Relaxed structures: amorphous SiO2/HfO2 with an oxide layer of 50% Ho and 50% Sc

Each slab has the added oxide between SiO2 below and HfO2 above. Learned potentials melted, quenched and relaxed it. DFT then relaxed only its middle, for up to 12 steps.

A slab (Hf24Ho4O108Sc4Si24), relaxed in r2SCAN:
164
Lattice="10.5 0 0 0 10.5 0 0 0 29" pbc="T T F"
O 4.412 6.795 5.293
O 7.144 5.593 5.394
O 6.762 8.245 5.432
O 9.366 8.758 5.441
O 7.743 0.365 5.627
O 1.712 7.989 5.623
O 1.966 5.513 5.829
Si 6.051 6.814 5.808
O 9.973 4.476 5.875
Si 2.872 6.86 6.013
Si 7.913 9.271 6.022
O 7.751 3.126 6.172
Si 8.308 4.665 6.198
O 5.55 1.588 6.303
Si 0.274 8.526 6.261
Si 7.18 1.645 6.502
Si 0.908 4.649 6.735
O 0.64 10.018 6.752
O 3.124 0.401 6.853
O 1.903 3.441 7.258
Si 4.538 0.977 7.421
O 5.881 6.712 7.42
O 10.245 7.582 7.461
O 8.402 5.485 7.595
O 3.268 7.054 7.591
Si 1.796 0.036 7.723
O 7.734 9.245 7.67
O 4.245 4.676 7.796
O 7.498 1.3 8.08
O 0.429 5.288 8.167
Si 4.544 6.226 8.178
Si 9.655 6.299 8.246
Si 3.195 3.532 8.27
O 5.365 10.351 8.271
O 4.045 2.17 8.379
O 1.057 1.199 8.618
Si 6.973 10.341 8.629
O 2.264 9.379 8.769
O 2.794 4.056 9.717
O 4.579 6.39 9.761
O 9.454 6.596 9.821
Si 0.686 1.352 10.215
O 7.287 9.986 10.152
Si 1.956 9.102 10.331
O 9.675 1.957 10.444
O 1.202 7.698 10.589
O 6.486 7.592 10.92
O 0.994 10.369 10.885
O 0.772 5.048 11.019
Si 0.122 6.54 10.976
O 1.537 2.405 11.146
Si 1.972 3.983 11.072
Si 5.484 6.356 11.087
O 3.336 9.215 11.105
O 6.302 5.002 11.3
Si 6.988 9.013 11.425
Si 9.056 2.064 11.96
O 7.424 1.947 12.062
O 2.939 4.319 12.322
O 4.411 6.633 12.356
O 10.018 6.769 12.437
O 8.294 8.905 12.374
O 5.931 9.718 12.433
Sc 6.839 3.846 12.747
O 9.712 0.863 12.774
Sc 4.01 9.178 12.853
O 9.19 3.393 12.969
Si 3.808 5.348 13.239
O 3.456 0.589 13.556
Ho 1.052 0.05 13.669
Ho 7.667 0.21 13.668
O 5.151 4.573 13.727
O 2.285 8.45 13.654
Hf 9.053 7.635 13.891
O 7.234 6.946 14.163
O 2.865 5.806 14.476
O 5.76 1.68 14.649
O 9.52 9.491 14.573
Si 4.117 1.491 14.726
Si 8.922 3.177 14.691
O 7.513 4.032 14.702
O 1.373 1.698 15.041
O 8.486 1.67 15.141
O 3.658 2.984 15.219
O 0.103 6.761 15.32
O 6.529 9.584 15.312
Hf 2.111 7.642 15.449
O 10.117 3.873 15.456
O 1.407 9.664 15.648
Ho 1.705 4.011 15.711
Ho 5.654 3.99 15.812
Hf 6.405 7.59 15.847
O 4.148 8.037 15.988
O 4.041 0.603 16.161
O 8.52 7.739 16.346
Hf 6.283 0.72 16.54
Sc 9.614 9.831 16.594
Hf 1.977 0.809 16.706
Si 9.915 7.013 16.825
O 6.04 5.802 16.92
O 2.147 5.949 17.056
O 0.387 8.213 17.346
O 7.928 0.044 17.396
O 6.516 2.622 17.377
O 1.874 2.729 17.57
O 0.202 0.65 17.761
O 6.259 8.17 17.789
Hf 4.26 8.973 17.808
O 9.683 5.917 17.98
O 2.478 9.706 18.066
O 5.48 10.477 18.24
O 9.343 3.171 19.012
O 4.26 4.891 19.008
Hf 2.593 5.92 18.962
Hf 5.799 6.19 18.975
O 4.105 7.408 19.025
O 9.287 9.16 19.041
Hf 0.71 2.399 19.142
Hf 7.43 2.65 19.126
Hf 7.354 9.442 19.114
Hf 0.744 9.361 19.241
O 1.229 4.391 19.715
O 7.163 4.54 19.73
Sc 9.602 5.201 19.742
O 1.545 7.592 19.806
O 1.478 0.738 19.894
O 7.293 0.842 19.892
O 7.07 7.556 19.925
O 0.309 2.489 21.448
O 0.308 5.987 21.448
O 0.308 9.488 21.448
O 5.555 2.49 21.473
O 5.554 5.989 21.471
O 5.554 9.489 21.472
O 2.837 2.482 21.658
O 8.082 2.491 21.656
O 2.836 5.984 21.655
O 8.081 5.989 21.657
O 2.837 9.484 21.658
O 8.079 9.49 21.659
Hf 1.723 0.733 21.936
Hf 1.722 4.233 21.933
Hf 1.722 7.734 21.934
Hf 6.967 0.74 21.953
Hf 6.967 4.239 21.954
Hf 6.967 7.738 21.954
Hf 9.559 2.488 23.036
Hf 9.559 5.987 23.036
Hf 9.558 9.488 23.036
Hf 4.302 2.483 23.055
Hf 4.301 5.983 23.053
Hf 4.303 9.483 23.055
O 0.35 0.738 23.404
O 5.598 0.737 23.428
O 0.353 4.235 23.404
O 5.598 4.237 23.43
O 0.352 7.739 23.403
O 5.598 7.735 23.429
O 3.154 0.733 23.476
O 8.411 0.741 23.471
O 3.155 4.233 23.471
O 8.413 4.24 23.472
O 3.154 7.733 23.472
O 8.412 7.738 23.47

A slab (Hf24Ho4O108Sc4Si24), relaxed in r2SCAN:
164
Lattice="10.5 0 0 0 10.5 0 0 0 29" pbc="T T F"
O 4.008 6.889 5.276
O 0.987 2.714 5.414
O 1.86 5.415 5.403
O 1.375 8.033 5.46
O 0.278 0.039 5.607
O 5.607 4.732 5.646
O 6.736 7.254 5.661
O 9.162 8.438 5.814
Si 2.464 6.873 5.873
O 5.872 1.86 5.997
Si 0.933 4.253 6.036
Si 5.41 6.345 5.97
O 9.908 4.815 6.141
Si 0.179 8.973 6.113
Si 1.073 1.298 6.266
O 6.916 9.828 6.26
O 2.594 0.757 6.487
Si 6.163 3.413 6.464
O 7.766 3.491 6.482
Si 7.649 8.38 6.452
Si 6.219 0.589 6.994
Si 8.824 4.387 7.282
O 2.664 7.051 7.493
O 1.383 4.031 7.565
O 5.21 6.527 7.569
O 4.829 0.07 7.69
O 0.377 8.959 7.712
O 0.527 1.597 7.796
Si 3.307 0.58 7.942
O 5.564 3.476 7.964
O 8.032 5.595 7.962
O 7.292 1.156 8.106
O 7.77 8.082 8.062
Si 3.836 6.4 8.42
Si 0.557 3.048 8.544
O 9.531 3.603 8.522
O 3.46 4.846 8.543
O 3.392 2.081 8.565
Si 4.21 3.451 8.828
O 2.446 10.055 8.904
Si 8.059 6.855 9.026
Si 1.032 9.208 9.193
Si 6.776 0.553 9.716
O 4.126 7.126 9.789
O 9.258 7.574 9.959
O 7.772 9.82 10.032
O 10.365 10.042 9.978
O 1.026 2.987 10.111
O 7.006 6.417 10.143
O 5.308 10.492 10.143
O 4.75 3.47 10.318
O 1.632 8.225 10.3
Si 9.117 9.157 10.549
Ho 3.753 8.889 10.708
O 7.176 1.733 10.792
Si 1.342 2.737 11.654
Si 5.048 4.078 11.738
Si 7.175 6.28 11.749
O 2.588 1.871 12.005
O 6.304 4.968 12.1
O 3.728 4.841 12.206
O 8.666 5.735 12.2
O 9.122 9.045 12.161
Si 6.799 1.749 12.369
O 6.68 7.605 12.481
O 5.409 2.708 12.556
O 3.682 7.711 12.627
O 1.538 5.896 12.659
O 0.423 3.348 12.778
Si 3.103 6.218 12.841
Ho 10.265 7.22 12.853
O 6.207 0.382 13.03
O 7.955 2.477 13.189
Sc 8.977 4.123 13.411
Ho 4.035 1.375 13.598
Sc 7.33 9.055 13.635
O 1.178 8.263 14.081
O 2.806 10.202 14.151
O 10.191 5.44 14.532
O 3.315 6.008 14.471
O 8.66 7.668 14.459
Sc 1.647 4.662 14.553
O 0.067 0.166 14.742
Si 1.361 9.7 14.731
O 2.855 2.796 14.859
Ho 3.669 8.116 14.958
O 5.692 8.833 15.011
O 7.717 4.691 15.093
O 5.575 2.392 15.393
O 7.997 10.132 15.543
O 9.076 2.129 15.603
Si 9.336 0.545 15.757
Hf 8.769 6.266 15.786
Hf 7.322 2.924 16.137
O 1.812 9.341 16.27
O 1.678 5.133 16.373
Hf 3.913 2.63 16.488
Sc 6.435 9.314 16.762
O 7.26 7.214 17.062
O 4.503 0.688 17.172
O 9.912 0.226 17.307
O 4.413 4.42 17.381
O 9.453 4.855 17.362
O 9.878 7.557 17.412
O 4.647 7.69 17.401
O 7.469 1.596 17.732
O 6.979 4.209 17.739
Hf 0.731 5.746 17.898
Hf 5.822 5.936 17.901
Hf 0.733 9.145 17.947
O 2.71 2.377 18.144
O 1.794 7.422 18.391
O 7.488 9.435 18.619
Hf 8.652 0.692 18.954
Hf 3.749 0.764 19.001
Hf 8.463 7.707 19.013
O 2.308 9.809 18.977
Hf 8.534 4.37 19.092
Hf 3.563 7.988 19.11
Hf 3.42 4.065 19.166
O 1.616 4.66 19.191
O 7.188 6.114 19.394
O 9.428 2.547 19.523
O 4.443 6.026 19.505
O 9.771 6.012 19.612
O 9.901 9.385 19.556
O 4.759 9.534 19.618
O 4.682 2.486 19.691
O 8.64 0.755 21.245
O 8.643 4.257 21.242
O 8.639 7.765 21.242
O 3.389 0.751 21.256
O 3.389 4.251 21.257
O 3.385 7.758 21.257
O 0.671 0.756 21.448
O 0.672 4.253 21.444
O 5.917 4.256 21.443
O 0.669 7.757 21.45
O 5.915 7.756 21.444
O 5.917 0.753 21.45
Hf 4.804 2.504 21.737
Hf 10.057 2.503 21.727
Hf 4.803 6.005 21.737
Hf 10.058 6.005 21.726
Hf 4.801 9.504 21.74
Hf 10.055 9.507 21.73
Hf 2.141 0.752 22.842
Hf 7.395 0.753 22.833
Hf 2.14 4.25 22.84
Hf 7.394 4.256 22.827
Hf 2.139 7.754 22.843
Hf 7.392 7.756 22.829
O 3.437 2.5 23.213
O 8.688 2.506 23.198
O 3.438 6.003 23.213
O 8.69 6.008 23.195
O 3.437 9.503 23.218
O 8.688 9.507 23.205
O 0.993 2.505 23.264
O 6.248 2.508 23.258
O 0.996 6.002 23.258
O 6.249 6.006 23.257
O 0.993 9.505 23.264
O 6.247 9.502 23.262

A slab (Hf24Ho4O108Sc4Si24), relaxed in r2SCAN:
164
Lattice="10.5 0 0 0 10.5 0 0 0 29" pbc="T T F"
O 7.545 0.778 5.203
O 10.329 0.141 5.319
O 1.851 8.677 5.431
O 4.796 1.503 5.546
O 2.401 5.958 5.648
O 2.276 0.732 5.697
O 6.737 3.185 5.715
Si 8.825 0.057 5.931
O 4.416 7.71 5.932
O 8.548 8.969 5.926
Si 6.364 1.635 5.96
Si 1.202 10.078 6.024
O 6.147 5.694 6.126
Si 2.773 7.508 6.084
O 2.776 3.269 6.207
Si 3.366 1.736 6.313
Si 2.027 4.667 6.616
O 0.393 4.509 6.662
Si 6.69 4.343 6.827
O 9.346 6.672 6.867
Si 5.548 6.995 6.888
Si 8.456 7.984 7.192
O 8.212 4.478 7.37
O 6.854 7.806 7.4
O 8.913 0.657 7.463
O 6.475 1.238 7.542
Si 9.656 5.201 7.478
O 0.888 9.844 7.614
O 2.497 7.604 7.683
O 3.584 1.217 7.829
O 5.593 3.934 7.969
O 2.55 5.073 8.104
O 4.798 6.534 8.248
Si 7.773 1.135 8.525
O 9.142 8.653 8.496
Si 3.217 6.475 8.594
Si 0.05 9.358 8.917
O 10.115 5.268 9.025
O 8.361 2.526 9.086
Si 3.812 1.292 9.414
Si 5.486 3.61 9.577
O 7.424 0.1 9.681
O 5.22 2.027 9.753
O 0.842 8.426 10.016
O 9.969 10.492 10.032
O 2.652 2.191 10.128
O 4.15 4.339 10.123
O 3.029 6.731 10.149
O 3.885 10.34 10.087
O 6.789 3.884 10.538
Si 8.211 3.057 10.612
Si 10.483 5.04 10.57
O 1.456 4.416 10.763
Si 8.562 0.174 10.852
Si 2.858 3.623 10.857
O 9.333 4.065 11.164
O 10.352 6.421 11.371
O 8.418 1.695 11.473
Si 3.477 7.104 11.646
Si 0.594 7.863 11.554
O 4.431 8.385 11.67
Si 4.106 9.975 11.661
O 7.994 9.65 11.968
O 5.476 0.109 12.293
O 2.049 7.493 12.336
O 3.306 3.521 12.408
O 4.215 5.967 12.474
O 2.887 10.468 12.554
O 10.46 8.697 12.733
Si 6.828 10.095 13.025
Si 4.09 4.599 13.386
O 5.656 4.271 13.706
O 7.367 0.894 13.83
O 6.66 8.98 14.213
Sc 3.045 0.657 14.416
Ho 7.292 5.517 14.533
Ho 1.345 8.534 14.455
O 4.099 2.312 14.719
Sc 6.092 2.281 14.651
O 3.197 4.943 14.674
O 1.078 0.168 14.795
O 3.456 9.287 15.008
O 7.633 3.513 15.124
O 0.573 3.041 15.602
Ho 8.158 10.162 15.579
O 9.324 5.524 15.658
O 9.8 8.651 15.766
Sc 2.508 3.591 15.905
O 6.367 6.638 16.027
Ho 5.202 8.771 16.018
O 6.202 0.826 16.149
O 1.567 7.103 16.206
O 9.133 1.413 16.265
Hf 9.224 3.535 16.334
Hf 0.604 1.064 16.424
O 2.534 1.665 16.61
Hf 10.001 7.033 16.82
O 1.662 4.643 17.547
O 7.655 4.491 17.641
O 4.437 7.423 17.609
O 7.376 9.526 17.577
O 4.413 4.912 17.827
Hf 2.599 6.442 17.869
O 4.523 9.98 17.882
O 1.171 10.32 17.942
Hf 6.219 6.015 17.95
O 8.399 7.124 18.143
Hf 6.282 0.754 18.161
O 9.963 3.056 18.228
Sc 3.038 0.89 18.399
O 0.608 7.219 18.532
O 4.801 2.045 18.593
O 7.647 1.843 19.028
Hf 0.977 3.893 19.34
O 2.436 2.52 19.417
Hf 8.12 3.667 19.408
Hf 4.512 8.646 19.428
Hf 7.888 8.647 19.352
Hf 1.067 8.96 19.45
Hf 4.259 3.73 19.454
O 6.175 7.407 19.482
O 2.771 7.668 19.498
O 6.205 4.609 19.828
O 9.656 9.573 19.838
O 2.672 5.035 19.912
O 6.232 9.999 19.906
O 9.739 4.802 20.014
O 2.806 10.097 19.978
O 0.96 3.608 21.583
O 4.461 3.607 21.58
O 7.963 3.609 21.578
O 0.953 8.859 21.575
O 4.462 8.857 21.575
O 7.972 8.859 21.575
O 0.96 0.886 21.77
O 4.461 0.883 21.771
O 7.963 0.886 21.767
O 0.959 6.133 21.771
O 4.46 6.132 21.772
O 7.961 6.135 21.767
Hf 2.708 5.018 22.065
Hf 6.211 5.019 22.062
Hf 9.709 5.016 22.063
Hf 2.708 10.272 22.058
Hf 6.214 10.27 22.057
Hf 9.711 10.267 22.06
Hf 0.96 2.352 23.165
Hf 4.462 2.354 23.162
Hf 7.963 2.353 23.16
Hf 0.958 7.606 23.159
Hf 4.461 7.605 23.159
Hf 7.963 7.605 23.158
O 2.711 3.647 23.538
O 6.213 3.647 23.533
O 9.707 3.645 23.537
O 2.707 8.898 23.527
O 6.213 8.897 23.527
O 9.711 8.896 23.538
O 2.71 1.206 23.586
O 6.212 1.205 23.585
O 9.711 1.202 23.588
O 2.709 6.458 23.587
O 6.211 6.457 23.585
O 9.708 6.453 23.587

A slab (Hf24Ho4O108Sc4Si24), relaxed in r2SCAN:
164
Lattice="10.5 0 0 0 10.5 0 0 0 29" pbc="T T F"
O 6.318 6.711 5.247
O 3.939 5.173 5.27
O 8.316 8.392 5.426
O 1.421 1.264 5.501
O 9.181 1.003 5.567
O 1.202 4.577 5.566
O 3.978 0.631 5.702
O 5.67 9.144 5.734
O 0.269 9.429 5.702
O 8.992 4.563 5.764
O 10.44 6.802 5.774
O 6.534 1.057 5.926
Si 5.37 5.598 5.939
Si 6.825 8.054 6.009
Si 0.126 0.5 6.085
O 6.305 4.277 6.095
Si 9.786 8.22 6.132
Si 2.709 4.539 6.158
Si 10.389 5.257 6.246
Si 5.329 0.082 6.376
Si 2.78 1.459 6.37
O 3.137 3.019 6.455
Si 7.97 1.132 6.649
Si 7.769 4.099 6.754
O 8.038 2.604 7.284
O 4.993 6.322 7.34
O 2.613 5.385 7.542
O 7.034 8.044 7.637
O 0.086 0.824 7.697
O 9.595 8.329 7.748
O 8.042 10.459 7.761
O 2.591 0.856 7.871
O 10.423 5.112 7.881
O 5.168 0.045 7.999
O 7.86 4.992 8.103
Si 8.206 8.943 8.326
Si 3.793 6.082 8.383
Si 1.27 0.757 8.798
Si 9.235 4.966 8.973
O 3.541 7.445 9.206
O 4.287 4.849 9.355
Si 5.018 0.577 9.531
O 1.238 2.024 9.736
O 4.415 2.086 9.713
O 9.347 6.438 9.71
O 0.986 9.901 9.681
O 7.942 8.962 9.92
O 6.51 0.66 10.232
O 9.173 3.932 10.219
O 4.133 9.902 10.267
Si 4.506 3.605 10.365
Si 4.053 8.278 10.534
O 9.22 0.419 10.829
Si 7.684 10.271 10.877
Si 0.092 9.918 11.034
O 5.897 3.735 11.138
O 5.492 7.771 11.067
Si 9.668 6.867 11.218
Ho 10.498 2.51 11.29
O 3.272 3.844 11.446
O 10.156 8.413 11.411
O 2.947 7.92 11.682
O 0.404 5.951 11.787
O 8.285 6.551 12.037
Ho 7.592 4.386 12.057
O 0.804 0.279 12.176
O 7.314 9.844 12.4
Hf 6.611 7.699 12.719
O 8.902 2.764 12.752
Hf 1.958 6.634 12.762
O 1.357 2.917 12.983
Si 2.847 3.573 12.974
O 5.972 5.92 13.505
O 3.778 2.449 13.688
O 2.779 5.016 13.782
O 5.297 8.761 13.833
Ho 1.803 0.92 13.944
O 1.043 7.683 14.022
O 7.819 8.237 14.333
O 7.487 4.165 14.366
Hf 6.946 10.138 14.628
Hf 8.921 2.704 14.668
Si 6.345 5.16 14.91
O 7.372 1.56 15.01
O 10.341 1.072 15.076
O 5.004 0.412 15.158
O 2.448 9.736 15.279
O 5.074 4.247 15.538
Hf 4.478 2.204 15.645
O 9.958 4.157 15.6
O 3.351 7.197 15.602
Hf 4.367 8.921 15.59
O 2.509 1.939 15.827
Sc 1.307 7.919 15.871
O 8.571 9.927 16.011
Sc 3.327 5.354 16.086
O 6.817 6.152 16.076
O 9.816 6.878 16.06
Hf 7.938 7.82 16.338
O 6.233 8.972 16.324
Si 9.87 0.26 16.45
Si 10.331 5.403 16.503
O 1.439 5.722 16.607
O 0.468 9.636 17.011
Sc 2.349 0.337 17.063
O 9.859 1.422 17.592
O 4.149 1.735 17.649
O 3.607 9.251 17.589
O 10.063 5.117 18.084
O 3.594 5.264 18.094
O 8.662 8.261 18.156
O 6.884 5.247 18.82
O 1.843 0.558 19.012
O 1.563 7.802 19.02
Ho 1.49 5.331 19.186
O 1.768 3.125 19.32
Hf 10.171 8.648 19.271
Hf 0.122 1.802 19.437
Hf 3.459 1.861 19.477
Hf 5.101 5.301 19.456
Hf 3.301 8.779 19.463
Sc 8.668 5.195 19.557
O 9.548 3.432 20.035
O 4.32 7.123 19.976
O 9.812 10.497 20.009
O 4.141 0.014 20.062
O 4.482 3.514 20.053
O 9.722 6.859 20.089
O 0.556 1.748 21.664
O 5.806 1.748 21.666
O 0.556 5.257 21.662
O 5.807 5.253 21.666
O 0.558 8.755 21.663
O 5.807 8.754 21.665
O 3.279 1.758 21.859
O 8.528 1.759 21.859
O 3.279 5.257 21.86
O 8.528 5.257 21.858
O 3.279 8.757 21.858
O 8.53 8.756 21.859
Hf 4.395 0.007 22.148
Hf 9.645 0.007 22.147
Hf 9.642 3.509 22.148
Hf 4.394 7.008 22.149
Hf 9.645 7.007 22.146
Hf 4.393 3.508 22.152
Hf 1.808 1.754 23.248
Hf 7.059 1.755 23.25
Hf 1.808 5.256 23.248
Hf 7.059 5.256 23.25
Hf 1.808 8.756 23.248
Hf 7.06 8.755 23.249
O 0.515 0.007 23.62
O 5.766 0.008 23.621
O 0.516 3.508 23.618
O 5.766 3.506 23.623
O 0.515 7.008 23.62
O 5.766 7.01 23.622
O 2.956 0.006 23.672
O 8.207 0.006 23.672
O 2.956 3.506 23.676
O 8.207 3.508 23.675
O 2.956 7.006 23.673
O 8.208 7.005 23.674

A slab (Hf24Ho4O108Sc4Si24), relaxed in r2SCAN:
164
Lattice="10.5 0 0 0 10.5 0 0 0 29" pbc="T T F"
O 1.486 5.811 5.219
O 1.448 0.438 5.513
O 2.027 2.975 5.475
O 0.643 8.482 5.576
O 9.312 0.175 5.894
O 3.98 1.221 5.891
Si 1.259 4.335 5.933
O 10.128 4.132 5.972
O 6.756 0.891 6.056
Si 1.515 7.2 6.128
O 5.111 9.277 6.137
Si 0.287 9.986 6.135
Si 2.407 1.551 6.209
O 3.102 7.544 6.342
Si 5.26 0.381 6.461
Si 8.188 0.898 6.868
Si 4.492 8.036 7.02
O 7.865 5.227 7.149
O 8.543 2.497 7.195
Si 9.067 4.085 7.228
O 5.612 6.841 7.216
O 1.867 4.511 7.436
O 0.76 6.857 7.534
O 2.063 1.444 7.839
O 0.387 9.993 7.758
Si 6.961 6.324 8.014
O 5.217 0.581 8.062
O 8.077 10.421 8.213
Si 0.943 5.465 8.356
O 7.754 7.709 8.447
O 10.018 4.666 8.479
O 4.125 8.691 8.477
Si 0.948 0.635 8.759
Si 7.799 9.151 9.164
Si 4.861 9.972 9.17
O 10.349 1.733 9.293
O 6.757 5.493 9.403
O 1.654 5.664 9.767
O 6.271 9.423 9.826
O 8.45 3.432 10.187
O 1.362 10.455 10.187
O 8.763 9.192 10.409
O 3.963 10.453 10.394
Si 9.871 2.704 10.56
Si 7.359 4.59 10.625
O 0.56 3.695 11.015
Si 2.608 9.978 11.188
O 6.062 3.879 11.29
Si 1.214 5.158 11.267
O 2.411 8.447 11.474
O 6.667 1.347 11.611
O 8.149 5.523 11.692
Sc 9.854 10.194 11.666
O 9.671 1.718 11.838
O 0.23 6.233 11.908
Sc 6.494 9.864 11.989
Si 5.83 2.568 12.223
O 2.497 5.146 12.275
O 2.476 0.372 12.548
O 4.265 2.209 12.455
O 4.609 6.576 12.717
Sc 1.293 7.573 12.851
O 8.216 10.255 12.872
O 6.897 8.075 13.049
O 10.455 8.951 13.05
O 4.94 10.178 13.118
Si 3.865 0.86 13.29
Si 8.326 5.456 13.315
Si 3.394 5.776 13.501
Ho 8.4 1.827 13.714
O 6.434 2.779 13.734
Si 5.867 6.984 13.659
O 6.719 5.559 13.773
O 8.898 4.025 13.853
O 9.13 6.526 14.241
O 2.542 6.932 14.336
Ho 8.746 8.702 14.27
O 3.913 4.676 14.52
O 3.763 1.165 14.874
O 9.475 0.193 14.965
O 5.323 7.42 15.094
Ho 5.692 4.082 15.377
O 8.752 2.322 16.035
Ho 9.13 4.503 16.062
Sc 3.752 8.109 16.131
Si 9.876 1.104 16.222
O 0.784 1.922 16.239
Si 4.524 0.961 16.299
O 7.211 5.413 16.278
O 5.817 1.977 16.352
O 2.25 9.379 16.372
O 5.09 9.939 16.627
O 9.951 0.08 17.506
O 3.562 1.493 17.501
O 0.145 4.317 17.689
O 5.44 4.157 17.794
O 5.3 7.504 17.835
O 2.724 7.342 17.863
O 0.116 7.434 17.882
O 7.844 7.687 17.92
Hf 1.546 2.453 17.982
O 2.674 4.205 17.997
O 7.446 0.549 18.068
O 8.019 4.011 18.076
Hf 1.291 9.185 18.078
Hf 6.672 2.443 18.235
Hf 6.648 5.89 18.168
Hf 6.493 9.245 18.177
Hf 1.354 5.839 18.4
O 1.729 0.553 18.724
O 10.369 2.261 19.247
Hf 9.127 0.48 19.412
Hf 4.096 4.033 19.448
Hf 3.618 0.616 19.482
O 5.18 2.186 19.537
Hf 9.359 4.018 19.533
Hf 4.003 7.525 19.494
Hf 9.224 7.577 19.463
O 5.011 9.505 19.462
O 5.151 5.793 19.703
O 10.282 9.308 19.68
O 10.422 5.788 19.825
O 7.873 5.861 19.869
O 2.588 9.11 19.852
O 7.763 9.289 19.916
O 7.926 2.312 19.959
O 2.665 2.466 19.954
O 2.622 5.882 19.985
O 3.762 0.566 21.599
O 9.009 0.575 21.587
O 3.766 4.068 21.596
O 9.011 4.072 21.59
O 3.766 7.56 21.602
O 9.013 7.569 21.591
O 1.235 0.561 21.783
O 6.481 0.576 21.791
O 1.235 4.06 21.785
O 6.484 4.077 21.795
O 1.239 7.559 21.79
O 6.484 7.572 21.794
Hf 2.352 2.312 22.076
Hf 7.597 2.325 22.075
Hf 2.353 5.809 22.08
Hf 7.599 5.824 22.079
Hf 2.352 9.312 22.081
Hf 7.596 9.325 22.074
Hf 5.013 0.571 23.184
Hf 10.262 0.563 23.171
Hf 5.012 4.071 23.186
Hf 10.263 4.061 23.174
Hf 5.015 7.568 23.188
Hf 10.264 7.561 23.175
O 8.969 2.321 23.547
O 8.966 9.324 23.545
O 0.911 2.309 23.597
O 3.719 2.32 23.553
O 6.162 2.322 23.606
O 0.908 5.808 23.598
O 3.716 5.812 23.561
O 6.161 5.824 23.612
O 8.967 5.819 23.553
O 0.907 9.311 23.598
O 3.716 9.318 23.56
O 6.158 9.322 23.603

A slab (Hf24Ho4O108Sc4Si24), relaxed in r2SCAN:
164
Lattice="10.5 0 0 0 10.5 0 0 0 29" pbc="T T F"
O 3.78 10.468 5.22
O 1.109 0.936 5.299
O 9.047 0.356 5.51
O 6.567 9.819 5.479
O 8.426 7.992 5.637
Si 2.573 0.771 5.98
Si 8.095 9.594 6.011
Si 10.237 1.318 6.134
O 10.096 2.97 6.144
O 6.473 6.124 6.136
Si 5.128 10.182 6.144
O 3.135 2.263 6.318
O 8.878 5.301 6.383
Si 7.968 6.648 6.493
O 5.051 3.951 6.664
O 5.435 1.147 6.826
O 4.681 8.892 7.029
Si 4.541 2.48 7.114
Si 9.962 4.317 7.106
Si 5.628 5.337 7.287
O 0.673 5.413 7.386
O 2.347 10.496 7.415
O 8.275 9.634 7.624
O 10.433 0.871 7.689
O 2.32 7.533 7.804
O 4.578 6.407 7.894
Si 3.906 7.888 8.043
O 7.896 7.128 8.062
Si 0.96 6.769 8.28
O 10.276 7.886 8.267
Si 1.273 0.52 8.52
O 6.603 4.826 8.485
O 9.624 3.639 8.553
Si 8.754 8.41 8.576
O 4.354 2.448 8.721
O 1.855 1.892 9.154
O 4.295 8.515 9.484
O 1.156 6.364 9.827
O 0.781 10.17 9.827
Si 3.323 1.955 9.89
Si 9.346 3.166 10.101
Si 6.952 4.867 10.084
O 8.597 8.7 10.121
O 9.445 1.516 10.314
O 3.549 0.356 10.365
O 7.769 3.516 10.408
O 7.893 6.144 10.393
Si 3.665 9.293 10.741
Si 0.029 0.529 10.998
Si 7.84 7.612 11.044
O 2.431 8.341 11.11
O 3.269 2.879 11.152
O 10.267 3.872 11.189
O 6.339 8.226 11.168
O 5.781 5.019 11.273
Si 1.732 6.853 11.258
O 2.464 5.649 11.955
O 0.894 1.368 12.077
O 9.919 9.916 12.142
O 0.518 7.379 12.234
Ho 1.602 3.632 12.26
O 4.406 9.381 12.272
O 8.395 7.549 12.504
Si 5.758 8.494 12.645
Si 5.738 5.416 12.838
Si 0.275 8.747 13.001
O 5.401 6.991 13.223
O 7.163 5.141 13.646
O 1.458 9.73 13.645
O 8.136 1.24 13.683
O 6.663 9.347 13.682
Sc 3.544 0.496 13.805
Hf 10.146 0.961 13.841
O 4.744 4.549 13.829
O 2.99 2.401 13.889
O 5.387 1.043 13.979
O 10.44 2.848 14.067
Sc 8.698 3.747 14.17
Si 6.823 0.401 14.327
Sc 8.6 6.942 14.289
O 10.084 8.335 14.436
Si 3.526 3.736 14.611
O 2.169 4.643 14.595
O 9.835 5.4 14.662
O 10.23 0.322 15.696
O 3.13 10.371 15.697
O 7.122 0.289 15.888
O 7.793 3.584 15.899
Ho 6.217 5.075 15.881
Hf 0.969 5.543 15.86
O 7.568 6.829 15.939
Ho 1.146 9.217 15.854
O 4.096 3.619 16.101
O 2.011 7.184 16.187
Ho 8.628 10.469 17.29
O 9.978 8.489 17.45
O 2.056 4.938 17.517
O 9.991 5.338 17.488
Hf 3.575 0.037 17.633
O 4.713 5.655 17.585
O 4.698 1.739 17.725
O 4.587 8.698 17.679
O 9.562 1.947 17.781
Sc 8.533 3.667 17.843
O 7.283 5.289 17.827
O 7.373 8.726 17.777
Hf 8.344 7.044 17.872
Hf 3.307 7.1 17.94
O 2.115 1.527 18.029
Hf 3.253 3.287 18.029
O 2.034 9.245 18.064
O 7.089 0.199 19.176
Hf 0.422 1.897 19.196
O 6.983 3.339 19.172
Hf 0.654 5.201 19.216
Hf 0.481 8.61 19.207
Hf 5.985 8.842 19.207
Hf 5.896 1.715 19.33
Hf 5.866 5.333 19.264
O 1.77 6.938 19.254
O 1.748 3.507 19.493
O 6.992 7.04 19.525
O 4.445 3.624 19.639
O 9.72 6.981 19.647
O 10.161 10.481 19.583
O 9.738 3.649 19.682
O 4.438 7.016 19.719
O 4.478 10.48 19.681
O 0.391 1.779 21.347
O 0.394 5.275 21.345
O 0.393 8.777 21.346
O 5.644 1.78 21.352
O 5.644 5.281 21.353
O 5.647 8.776 21.351
O 3.119 1.782 21.549
O 8.364 1.78 21.54
O 3.117 5.283 21.547
O 8.367 5.283 21.54
O 3.116 8.784 21.549
O 8.368 8.78 21.541
Hf 4.232 0.032 21.84
Hf 9.482 0.032 21.828
Hf 4.233 3.534 21.837
Hf 9.481 3.531 21.826
Hf 4.231 7.034 21.839
Hf 9.483 7.031 21.827
Hf 1.645 1.781 22.933
Hf 6.898 1.779 22.934
Hf 1.645 5.279 22.933
Hf 6.9 5.281 22.934
Hf 1.643 8.78 22.934
Hf 6.901 8.778 22.934
O 0.352 0.031 23.302
O 5.606 0.03 23.309
O 0.352 3.532 23.301
O 5.605 3.534 23.309
O 0.351 7.031 23.302
O 5.605 7.036 23.309
O 2.792 0.032 23.364
O 8.048 0.03 23.356
O 2.793 3.531 23.361
O 8.046 3.531 23.353
O 2.791 7.031 23.362
O 8.048 7.029 23.357
